Relaxed structures: R-3m YOF(0001) on I4/mmm Bi2O2Se(112)

6 cells of YOF(0001) on 2 of Bi2O2Se(112), with [10-10] along [11-1]; the film is strained by +2.2% and −3.3% in the plane and +0.8% along its normal. The learned potential PET-MAD placed the film on the substrate, for up to three pairs of terminations. DFT then relaxed up to 6 Å on each side of the interface, with the rest of the substrate held and the rest of the film rigid, and the same atoms of each slab alone.

The interface (36 Bi, 36 F, 72 O, 18 Se and 36 Y atoms), relaxed in r2SCAN+rVV10:
198
Lattice="0 6.7008 0 -10.987 0 0 0 0 53.76" pbc="T T F"
Bi -8.242 0.804 6.661
Bi -2.749 0.804 6.661
Se -5.501 2.231 7.022
Se -0.007 2.231 7.022
O -9.552 5.794 6.999
O -6.933 5.794 6.998
O -4.059 5.794 6.999
O -1.439 5.794 6.998
Bi -8.243 4.15 7.633
Bi -2.75 4.15 7.633
Bi -5.495 6.309 8.585
Bi -0.002 6.309 8.585
Se -8.241 1.183 9.386
Se -2.748 1.183 9.386
O -9.591 4.517 9.404
O -6.894 4.517 9.402
O -4.098 4.517 9.404
O -1.4 4.517 9.402
Bi -5.492 2.854 10.088
Bi 0.001 2.854 10.088
Bi -8.24 5.119 11.183
Bi -2.747 5.119 11.183
Se -5.494 0.055 11.919
Se 0 0.055 11.919
O -9.614 3.405 11.919
O -6.867 3.405 11.919
O -4.12 3.405 11.919
O -1.373 3.405 11.919
Bi -8.24 1.692 12.655
Bi -2.747 1.692 12.655
Bi -5.494 3.993 13.688
Bi 0 3.993 13.688
O -9.614 2.279 14.424
O -6.867 2.279 14.424
O -4.12 2.279 14.424
O -1.373 2.279 14.424
Se -8.24 5.63 14.424
Se -2.747 5.63 14.424
Bi -5.494 0.566 15.16
Bi 0 0.566 15.16
Bi -8.24 2.867 16.194
Bi -2.747 2.867 16.194
O -9.614 1.153 16.93
O -6.867 1.153 16.93
O -4.12 1.153 16.93
O -1.373 1.153 16.93
Se -5.494 4.504 16.93
Se 0 4.504 16.93
Bi -8.24 6.141 17.665
Bi -2.747 6.141 17.665
Bi -5.494 1.741 18.699
Bi 0 1.741 18.699
O -9.614 0.027 19.435
O -6.867 0.027 19.435
O -4.12 0.027 19.435
O -1.373 0.027 19.435
Se -8.24 3.378 19.435
Se -2.747 3.378 19.435
Bi -5.494 5.015 20.171
Bi 0 5.015 20.171
Bi -8.24 0.615 21.205
Bi -2.747 0.615 21.205
Se -5.494 2.252 21.94
Se 0 2.252 21.94
O -9.614 5.602 21.94
O -6.867 5.602 21.94
O -4.12 5.602 21.94
O -1.373 5.602 21.94
Bi -8.232 3.929 22.654
Bi -2.753 3.929 22.658
Bi -5.492 6.153 23.792
Bi 0 6.17 23.767
Se -8.222 1.125 24.437
Se -2.756 1.093 24.379
O -9.591 4.509 24.441
O -6.891 4.487 24.458
O -4.09 4.472 24.499
O -1.396 4.499 24.477
Bi -10.971 2.757 25.217
Bi -5.519 2.718 25.324
Bi -8.227 4.893 26.239
Bi -2.763 4.812 26.263
O -9.564 3.248 26.834
O -1.43 3.168 26.849
Se -5.531 0.034 26.879
Se -10.934 0.085 26.873
O -6.943 3.246 26.902
O -4.054 3.165 26.942
Bi -2.716 1.425 27.098
Bi -8.297 1.513 27.165
F -7.934 5.416 29.334
F -9.669 2.077 29.477
F -6.064 2.076 29.508
F -2.38 2.13 29.45
F -4.095 5.346 29.465
F -0.602 5.31 29.557
Y -6.024 6.495 30.419
Y -7.856 3.137 30.546
Y -4.236 3.148 30.512
Y -0.529 3.14 30.526
Y -9.725 6.455 30.499
Y -2.368 6.409 30.596
O -7.876 0.9 31.059
O -4.19 0.92 31.059
O -0.557 0.926 31.081
O -9.68 4.281 31.106
O -6.052 4.326 31.065
O -2.384 4.232 31.154
O -6.032 6.456 32.748
O -7.854 3.089 32.775
O -4.24 3.09 32.773
O -0.527 3.088 32.789
O -9.707 6.443 32.772
O -2.376 6.431 32.81
Y -7.862 0.88 33.325
Y -4.224 0.893 33.335
Y -6.038 4.267 33.34
Y -0.536 0.891 33.351
Y -9.696 4.242 33.356
Y -2.381 4.212 33.374
F -9.689 1.979 34.409
F -6.043 1.974 34.414
F -2.382 1.989 34.403
F -7.865 5.339 34.403
F -4.216 5.33 34.411
F -0.539 5.327 34.415
F -7.869 0.801 35.765
F -4.206 0.801 35.765
F -0.544 0.801 35.765
F -9.7 4.151 35.765
F -6.037 4.151 35.765
F -2.375 4.151 35.765
Y -9.701 1.919 36.828
Y -6.038 1.919 36.828
Y -2.376 1.919 36.828
Y -7.869 5.27 36.828
Y -4.207 5.27 36.828
Y -0.545 5.27 36.828
O -7.869 3.066 37.394
O -4.207 3.066 37.394
O -0.545 3.066 37.394
O -9.7 6.417 37.394
O -6.038 6.417 37.394
O -2.376 6.417 37.394
O -9.7 1.911 39.112
O -6.038 1.911 39.112
O -2.376 1.911 39.112
O -7.869 5.262 39.112
O -4.207 5.262 39.112
O -0.544 5.262 39.112
Y -7.869 3.057 39.678
Y -4.207 3.057 39.678
Y -0.544 3.057 39.678
Y -9.7 6.408 39.678
Y -6.038 6.408 39.678
Y -2.376 6.408 39.678
F -7.868 0.826 40.74
F -4.206 0.826 40.74
F -0.544 0.826 40.74
F -9.7 4.176 40.74
F -6.037 4.176 40.74
F -2.375 4.176 40.74
F -7.869 3.034 42.09
F -4.206 3.034 42.09
F -0.544 3.034 42.09
F -9.7 6.385 42.09
F -6.037 6.385 42.09
F -2.375 6.385 42.09
Y -7.87 0.775 43.164
Y -4.208 0.775 43.164
Y -0.545 0.775 43.164
Y -9.701 4.126 43.164
Y -6.039 4.126 43.164
Y -2.376 4.126 43.164
O -9.7 1.923 43.734
O -6.038 1.923 43.734
O -2.376 1.923 43.734
O -7.869 5.274 43.734
O -4.207 5.274 43.734
O -0.544 5.274 43.734
O -7.867 0.743 45.422
O -4.205 0.743 45.422
O -0.542 0.743 45.422
O -9.698 4.093 45.422
O -6.036 4.093 45.422
O -2.374 4.093 45.422
Y -9.7 1.9 45.999
Y -6.037 1.9 45.999
Y -2.375 1.9 45.999
Y -7.868 5.25 45.999
Y -4.206 5.25 45.999
Y -0.544 5.25 45.999
F -7.867 2.952 47.084
F -4.205 2.952 47.084
F -0.543 2.952 47.084
F -9.698 6.302 47.084
F -6.036 6.302 47.084
F -2.374 6.302 47.084

The strained slab of R-3m YOF(0001) alone (36 F, 36 O and 36 Y atoms), relaxed in r2SCAN+rVV10:
108
Lattice="0 6.7008 0 -10.987 0 0 0 0 30.72" pbc="T T F"
F -9.693 2.067 6.545
F -6.031 2.068 6.545
F -2.369 2.067 6.546
F -7.862 5.418 6.545
F -4.2 5.418 6.545
F -0.537 5.419 6.546
Y -7.862 3.117 7.629
Y -4.2 3.117 7.629
Y -0.537 3.117 7.629
Y -9.694 6.467 7.629
Y -6.031 6.467 7.629
Y -2.369 6.467 7.629
O -7.862 0.926 8.201
O -4.2 0.926 8.2
O -0.538 0.925 8.201
O -9.693 4.276 8.201
O -6.031 4.276 8.201
O -2.368 4.276 8.201
O -7.862 3.092 9.887
O -4.2 3.092 9.887
O -0.538 3.092 9.888
O -9.693 6.442 9.887
O -6.031 6.443 9.888
O -2.369 6.442 9.888
Y -7.863 0.891 10.458
Y -4.2 0.891 10.458
Y -0.538 0.89 10.458
Y -9.694 4.241 10.458
Y -6.031 4.241 10.458
Y -2.369 4.241 10.458
F -9.694 1.984 11.522
F -6.031 1.984 11.522
F -2.369 1.984 11.522
F -7.862 5.335 11.522
F -4.2 5.335 11.522
F -0.538 5.334 11.522
F -7.862 0.806 12.883
F -4.2 0.806 12.883
F -0.537 0.806 12.883
F -9.693 4.157 12.883
F -6.031 4.157 12.883
F -2.369 4.157 12.883
Y -9.694 1.925 13.945
Y -6.032 1.925 13.945
Y -2.369 1.925 13.945
Y -7.863 5.276 13.945
Y -4.201 5.276 13.945
Y -0.538 5.276 13.945
O -7.863 3.072 14.511
O -4.201 3.072 14.511
O -0.538 3.072 14.511
O -9.694 6.422 14.511
O -6.032 6.422 14.511
O -2.369 6.422 14.511
O -9.694 1.917 16.23
O -6.032 1.917 16.23
O -2.369 1.917 16.23
O -7.863 5.267 16.23
O -4.2 5.267 16.23
O -0.538 5.267 16.23
Y -7.863 3.063 16.796
Y -4.2 3.063 16.796
Y -0.538 3.063 16.796
Y -9.694 6.414 16.796
Y -6.032 6.414 16.796
Y -2.369 6.414 16.796
F -7.862 0.832 17.858
F -4.2 0.832 17.858
F -0.537 0.832 17.858
F -9.693 4.182 17.858
F -6.031 4.182 17.858
F -2.369 4.182 17.858
F -7.862 3.04 19.208
F -4.2 3.04 19.208
F -0.537 3.04 19.208
F -9.693 6.39 19.208
F -6.031 6.39 19.208
F -2.369 6.39 19.208
Y -7.864 0.781 20.282
Y -4.201 0.781 20.282
Y -0.539 0.781 20.282
Y -9.695 4.132 20.282
Y -6.032 4.132 20.282
Y -2.37 4.132 20.282
O -9.694 1.929 20.852
O -6.032 1.929 20.852
O -2.369 1.929 20.852
O -7.863 5.28 20.852
O -4.2 5.28 20.852
O -0.538 5.28 20.852
O -7.861 0.749 22.539
O -4.198 0.749 22.539
O -0.536 0.749 22.539
O -9.692 4.099 22.539
O -6.03 4.099 22.539
O -2.367 4.099 22.539
Y -9.693 1.906 23.117
Y -6.031 1.906 23.117
Y -2.369 1.906 23.117
Y -7.862 5.256 23.117
Y -4.2 5.256 23.117
Y -0.537 5.256 23.117
F -7.861 2.958 24.201
F -4.199 2.958 24.201
F -0.536 2.958 24.201
F -9.692 6.308 24.201
F -6.03 6.308 24.201
F -2.367 6.308 24.201
